Relaxed structures: P-4m2 InGaAs2(001) [zincblende (100)] on P-42m AgIn5Se8(001)

4 cells of InGaAs2(001) on 2 of AgIn5Se8(001), with [1-10] along [010]; the film is strained by −0.5% and −0.5% in the plane and +0.6% along its normal. The learned potential PET-MAD placed the film on the substrate, for up to three pairs of terminations. DFT then relaxed up to 6 Å on each side of the interface, with the rest of the substrate held and the rest of the film rigid, and the same atoms of each slab alone.

The interface (4 Ag, 32 As, 16 Ga, 36 In and 32 Se atoms), relaxed in r2SCAN+rVV10:
120
Lattice="0 5.8092 0 -11.6184 0 0 0 0 60.48" pbc="T T F"
Ag -0.003 0.003 7.747
Se -7.252 1.457 7.885
Se -1.731 1.735 7.944
Se -9.887 4.085 7.943
Se -4.375 4.37 7.879
In -8.605 0.021 9.442
In -5.807 2.91 9.386
In -3.013 5.795 9.439
In -11.617 2.909 9.488
Se -10.284 1.287 11.118
Se -4.516 1.35 11.139
Se -7.105 4.465 11.141
Se -1.339 4.527 11.117
In -8.714 2.905 12.451
In -2.905 2.905 12.451
Se -7.115 1.306 13.758
Se -1.306 1.306 13.758
Se -10.313 4.504 13.758
Se -4.504 4.504 13.758
In -8.714 0 15.439
In -2.905 0 15.439
In -5.809 2.905 15.439
In 0 2.905 15.439
Se -10.017 1.601 16.954
Se -4.208 1.601 16.954
Se -7.41 4.208 16.954
Se -1.601 4.208 16.954
Ag -5.809 0 18.317
Ag 0 0 18.317
Se -7.41 1.601 19.681
Se -1.601 1.601 19.681
Se -10.017 4.208 19.681
Se -4.208 4.208 19.681
In -8.714 0 21.196
In -2.905 0 21.196
In -5.809 2.905 21.196
In 0 2.905 21.196
Se -10.313 1.306 22.877
Se -4.504 1.306 22.877
Se -7.115 4.504 22.877
Se -1.306 4.504 22.877
In -8.714 2.905 24.184
In -2.905 2.905 24.184
Se -7.152 1.281 25.545
Se -4.467 4.528 25.545
Se -1.298 1.354 25.572
Se -10.319 4.455 25.572
In -5.809 2.904 27.135
In -8.786 0.047 27.222
In -2.831 5.76 27.222
In 0 2.905 27.297
Se -4.266 1.536 28.677
Se -7.354 4.267 28.678
Se -10.319 1.307 28.852
Se -1.301 4.499 28.854
Ag -5.808 5.805 30.173
In -8.876 2.904 30.69
In -2.744 2.897 30.69
As -1.139 1.166 31.63
As -10.484 4.632 31.631
As -7.195 1.344 31.781
As -4.428 4.453 31.782
Ga -2.823 0.036 33.092
Ga -5.811 2.898 33.132
Ga -0.002 2.898 33.057
Ga -8.799 5.761 33.092
As -4.339 1.438 34.473
As -10.175 1.465 34.482
As -1.446 4.333 34.482
As -7.282 4.36 34.473
In -8.715 2.899 36.076
In -2.906 2.899 36.076
In -5.811 5.803 36.076
In -0.001 5.803 36.076
As -7.263 1.447 37.687
As -1.454 1.447 37.687
As -10.167 4.351 37.687
As -4.358 4.351 37.687
Ga -5.811 2.899 39.057
Ga -0.001 2.899 39.057
Ga -8.715 5.803 39.057
Ga -2.906 5.803 39.057
As -10.167 1.447 40.428
As -4.358 1.447 40.428
As -7.263 4.351 40.428
As -1.454 4.351 40.428
In -8.715 2.899 42.038
In -2.906 2.899 42.038
In -5.811 5.803 42.038
In -0.001 5.803 42.038
As -7.263 1.447 43.649
As -1.454 1.447 43.649
As -10.167 4.351 43.649
As -4.358 4.351 43.649
Ga -5.811 2.899 45.02
Ga -0.001 2.899 45.02
Ga -8.715 5.803 45.02
Ga -2.906 5.803 45.02
As -10.167 1.447 46.39
As -4.358 1.447 46.39
As -7.263 4.351 46.39
As -1.454 4.351 46.39
In -8.715 2.899 48.001
In -2.906 2.899 48.001
In -5.811 5.803 48.001
In -0.001 5.803 48.001
As -7.253 1.437 49.605
As -1.444 1.437 49.605
As -10.175 4.363 49.606
As -4.366 4.363 49.606
Ga -11.616 2.9 51.009
Ga -5.807 2.9 51.009
Ga -8.715 5.805 51.009
Ga -2.906 5.805 51.009
As -9.87 1.739 52.467
As -4.061 1.739 52.467
As -7.551 4.063 52.462
As -1.742 4.063 52.462
In -11.614 5.805 52.726
In -5.805 5.805 52.726

The strained slab of P-4m2 InGaAs2(001) [zincblende (100)] alone (32 As, 16 Ga and 16 In atoms), relaxed in r2SCAN+rVV10:
64
Lattice="0 5.8092 0 -11.6184 0 0 0 0 34.56" pbc="T T F"
In -8.715 2.897 6.53
In -2.909 2.894 6.532
As -6.978 1.161 6.856
As -1.17 1.159 6.86
As -10.45 4.635 6.859
As -4.644 4.632 6.86
Ga -5.811 2.896 8.319
Ga -0.001 2.898 8.316
Ga -8.714 5.803 8.318
Ga -2.907 5.799 8.318
As -10.159 1.454 9.712
As -4.349 1.453 9.712
As -7.271 4.342 9.713
As -1.46 4.341 9.712
In -8.715 2.899 11.315
In -2.906 2.899 11.315
In -5.81 5.803 11.315
In -0.001 5.803 11.315
As -7.263 1.446 12.926
As -1.454 1.446 12.926
As -10.167 4.351 12.926
As -4.358 4.351 12.926
Ga -5.81 2.899 14.296
Ga -0.001 2.899 14.296
Ga -8.715 5.803 14.296
Ga -2.906 5.803 14.296
As -10.167 1.446 15.667
As -4.358 1.446 15.667
As -7.263 4.351 15.667
As -1.454 4.351 15.667
In -8.715 2.899 17.277
In -2.906 2.899 17.277
In -5.81 5.803 17.277
In -0.001 5.803 17.277
As -7.263 1.446 18.888
As -1.454 1.446 18.888
As -10.167 4.351 18.888
As -4.358 4.351 18.888
Ga -5.81 2.899 20.259
Ga -0.001 2.899 20.259
Ga -8.715 5.803 20.259
Ga -2.906 5.803 20.259
As -10.167 1.446 21.629
As -4.358 1.446 21.629
As -7.263 4.351 21.629
As -1.454 4.351 21.629
In -8.715 2.899 23.24
In -2.906 2.899 23.24
In -5.81 5.803 23.24
In -0.001 5.803 23.24
As -7.253 1.437 24.844
As -1.444 1.437 24.844
As -10.175 4.363 24.845
As -4.366 4.363 24.845
Ga -11.616 2.9 26.249
Ga -5.806 2.9 26.249
Ga -8.715 5.804 26.248
Ga -2.906 5.804 26.248
As -9.87 1.739 27.706
As -4.061 1.739 27.706
As -7.551 4.062 27.702
As -1.742 4.062 27.702
In -11.614 5.805 27.965
In -5.805 5.805 27.965

The interface (4 Ag, 32 As, 16 Ga, 36 In and 32 Se atoms), relaxed in r2SCAN+rVV10:
120
Lattice="0 5.8092 0 -11.6184 0 0 0 0 60.48" pbc="T T F"
Ag -0.003 0.003 7.811
Se -7.252 1.457 7.948
Se -4.375 4.37 7.943
Se -1.731 1.735 8.008
Se -9.887 4.085 8.007
In -5.807 2.91 9.449
In -8.605 0.021 9.506
In -3.013 5.795 9.503
In -11.617 2.909 9.552
Se -10.284 1.287 11.181
Se -4.516 1.35 11.203
Se -7.105 4.465 11.205
Se -1.339 4.527 11.181
In -8.714 2.905 12.514
In -2.905 2.905 12.514
Se -7.115 1.306 13.821
Se -1.306 1.306 13.821
Se -10.313 4.504 13.821
Se -4.504 4.504 13.821
In -8.714 0 15.502
In -2.905 0 15.502
In -5.809 2.905 15.502
In 0 2.905 15.502
Se -10.017 1.601 17.018
Se -4.208 1.601 17.018
Se -7.41 4.208 17.018
Se -1.601 4.208 17.018
Ag -5.809 0 18.381
Ag 0 0 18.381
Se -7.41 1.601 19.744
Se -1.601 1.601 19.744
Se -10.017 4.208 19.744
Se -4.208 4.208 19.744
In -8.714 0 21.259
In -2.905 0 21.259
In -5.809 2.905 21.259
In 0 2.905 21.259
Se -10.313 1.306 22.941
Se -4.504 1.306 22.941
Se -7.115 4.504 22.941
Se -1.306 4.504 22.941
In -8.714 2.905 24.248
In -2.905 2.905 24.248
Se -7.141 1.271 25.579
Se -1.294 1.344 25.611
Se -10.329 4.461 25.61
Se -4.48 4.535 25.579
In -5.811 2.904 27.183
In -8.78 0.047 27.268
In -0.002 2.903 27.344
In -2.843 5.759 27.269
Se -4.202 1.608 28.709
Se -7.438 4.182 28.704
Se -10.281 1.342 28.897
Se -1.353 4.452 28.899
Ag -5.819 5.795 30.013
Ga -8.903 2.873 30.606
Ga -2.735 2.913 30.602
As -1.223 1.247 31.317
As -10.413 4.543 31.318
As -7.28 1.412 31.495
As -4.355 4.375 31.496
In -2.825 0.054 33.034
In -0.009 2.894 33.001
In -8.81 5.735 33.034
In -5.818 2.894 33.078
As -10.188 1.449 34.654
As -4.354 1.427 34.655
As -1.448 4.341 34.654
As -7.281 4.361 34.655
Ga -8.722 2.894 36.014
Ga -2.913 2.894 36.014
Ga -5.818 5.799 36.014
Ga -0.008 5.799 36.014
As -7.27 1.442 37.385
As -1.461 1.442 37.385
As -10.174 4.347 37.385
As -4.365 4.347 37.385
In -5.818 2.894 38.995
In -0.008 2.894 38.995
In -8.722 5.799 38.995
In -2.913 5.799 38.995
As -10.174 1.442 40.606
As -4.365 1.442 40.606
As -7.27 4.347 40.606
As -1.461 4.347 40.606
Ga -8.722 2.894 41.977
Ga -2.913 2.894 41.977
Ga -5.818 5.799 41.977
Ga -0.008 5.799 41.977
As -7.27 1.442 43.347
As -1.461 1.442 43.347
As -10.174 4.347 43.347
As -4.365 4.347 43.347
In -5.818 2.894 44.958
In -0.008 2.894 44.958
In -8.722 5.799 44.958
In -2.913 5.799 44.958
As -10.174 1.442 46.569
As -4.365 1.442 46.569
As -7.27 4.347 46.569
As -1.461 4.347 46.569
Ga -8.722 2.894 47.939
Ga -2.913 2.894 47.939
Ga -5.818 5.799 47.939
Ga -0.008 5.799 47.939
As -7.271 1.443 49.299
As -1.462 1.443 49.299
As -10.173 4.344 49.299
As -4.364 4.344 49.299
In -5.822 2.899 50.926
In -0.013 2.899 50.926
In -8.725 5.802 50.927
In -2.916 5.802 50.927
As -10.006 1.618 52.623
As -4.196 1.618 52.623
As -7.443 4.18 52.623
As -1.634 4.18 52.623
Ga -5.817 5.801 52.661
Ga -0.008 5.801 52.661

The strained slab of P-4m2 InGaAs2(001) [zincblende (100)] alone (32 As, 16 Ga and 16 In atoms), relaxed in r2SCAN+rVV10:
64
Lattice="0 5.8092 0 -11.6184 0 0 0 0 34.56" pbc="T T F"
As -7.105 1.272 6.625
As -1.296 1.272 6.625
Ga -8.725 2.891 6.577
Ga -2.915 2.891 6.577
As -10.343 4.511 6.626
As -4.533 4.51 6.625
In -5.819 2.891 8.334
In -0.01 2.891 8.334
In -8.723 5.796 8.335
In -2.914 5.796 8.335
As -10.177 1.439 9.953
As -4.367 1.438 9.953
As -7.27 4.345 9.953
As -1.461 4.345 9.953
Ga -8.723 2.891 11.316
Ga -2.914 2.891 11.316
Ga -5.818 5.796 11.316
Ga -0.009 5.796 11.316
As -7.27 1.439 12.686
As -1.461 1.439 12.686
As -10.175 4.344 12.686
As -4.366 4.344 12.686
In -5.818 2.891 14.297
In -0.009 2.891 14.297
In -8.723 5.796 14.297
In -2.914 5.796 14.297
As -10.175 1.439 15.908
As -4.366 1.439 15.908
As -7.27 4.344 15.908
As -1.461 4.344 15.908
Ga -8.723 2.891 17.279
Ga -2.914 2.891 17.279
Ga -5.818 5.796 17.279
Ga -0.009 5.796 17.279
As -7.27 1.439 18.649
As -1.461 1.439 18.649
As -10.175 4.344 18.649
As -4.366 4.344 18.649
In -5.818 2.891 20.26
In -0.009 2.891 20.26
In -8.723 5.796 20.26
In -2.914 5.796 20.26
As -10.175 1.439 21.871
As -4.366 1.439 21.871
As -7.27 4.344 21.871
As -1.461 4.344 21.871
Ga -8.723 2.891 23.241
Ga -2.914 2.891 23.241
Ga -5.818 5.796 23.241
Ga -0.009 5.796 23.241
As -7.272 1.44 24.601
As -1.463 1.44 24.601
As -10.174 4.341 24.6
As -4.365 4.341 24.6
In -5.823 2.896 26.228
In -0.013 2.896 26.228
In -8.726 5.799 26.228
In -2.917 5.799 26.228
As -10.006 1.615 27.925
As -4.197 1.615 27.925
As -7.444 4.177 27.925
As -1.634 4.177 27.925
Ga -5.817 5.798 27.962
Ga -0.008 5.798 27.962
